Relaxed crystal structures

LuSn2 (Cmcm), relaxed in r2SCAN:
{"group": "Cmcm", "cell": {"a": 4.325, "b": 16.14, "c": 4.294}, "sites": [["Lu", "4c", 0, 0.0992, 0.25], ["Sn", "4c", 0, 0.4365, 0.25], ["Sn", "4c", 0, 0.7495, 0.25]]}

NaSn2 (P6/mmm), relaxed in r2SCAN:
{"group": "P6/mmm", "cell": {"a": 5.315, "c": 3.205}, "sites": [["Na", "1a", 0, 0, 0], ["Sn", "2d", "1/3", "2/3", 0.5]]}

SrSn2 (P-3m1), relaxed in r2SCAN:
{"group": "P-3m1", "cell": {"a": 4.582, "c": 5.463}, "sites": [["Sr", "1a", 0, 0, 0], ["Sn", "2d", "1/3", "2/3", 0.3875]]}

LaSn2 (Cmmm), relaxed in PBEsol:
{"group": "Cmmm", "cell": {"a": 15.66, "b": 4.526, "c": 4.706}, "sites": [["La", "4g", 0.3533, 0, 0], ["Sn", "4h", 0.1809, 0, 0.5], ["Sn", "2c", 0.5, 0, 0.5], ["Sn", "2a", 0, 0, 0]]}

SrSn2 (P63/mmc), relaxed in r2SCAN:
{"group": "P6_3/mmc", "cell": {"a": 4.594, "c": 11.096}, "sites": [["Sr", "2b", 0, 0, 0.25], ["Sn", "4f", "1/3", "2/3", 0.0539]]}

CaSn2 (P-3m1), relaxed in r2SCAN:
{"group": "P-3m1", "cell": {"a": 4.479, "c": 5.253}, "sites": [["Ca", "1a", 0, 0, 0], ["Sn", "2d", "1/3", "2/3", 0.3767]]}

CaSn2 (R-3m), relaxed in r2SCAN:
{"group": "R-3m", "cell": {"a": 4.462, "c": 16.438}, "sites": [["Ca", "3a", 0, 0, 0], ["Sn", "6c", 0, 0, 0.2076]]}

SrSn2 (R-3m), relaxed in r2SCAN:
{"group": "R-3m", "cell": {"a": 4.529, "c": 17.529}, "sites": [["Sr", "3a", 0, 0, 0], ["Sn", "6c", 0, 0, 0.2041]]}

PdSn2 (Fm-3m), relaxed in PBE:
{"group": "Fm-3m", "cell": {"a": 6.552}, "sites": [["Pd", "4a", 0, 0, 0], ["Sn", "8c", 0.25, 0.25, 0.25]]}

PtSn2 (Pnnm), relaxed in r2SCAN:
{"group": "Pnnm", "cell": {"a": 5.895, "b": 6.607, "c": 3.631}, "sites": [["Pt", "2a", 0, 0, 0], ["Sn", "4g", 0.2017, 0.3645, 0]]}

AcSn2 (Cmcm), relaxed in PBE:
{"group": "Cmcm", "cell": {"a": 4.741, "b": 18.627, "c": 4.522}, "sites": [["Ac", "4c", 0, 0.1039, 0.25], ["Sn", "4c", 0, 0.4483, 0.25], ["Sn", "4c", 0, 0.7434, 0.25]]}

CaSn2 (R-3m), relaxed in r2SCAN:
{"group": "R-3m", "cell": {"a": 4.484, "c": 31.893}, "sites": [["Ca", "6c", 0, 0, 0.081], ["Sn", "6c", 0, 0, 0.1878], ["Sn", "6c", 0, 0, 0.3534]]}
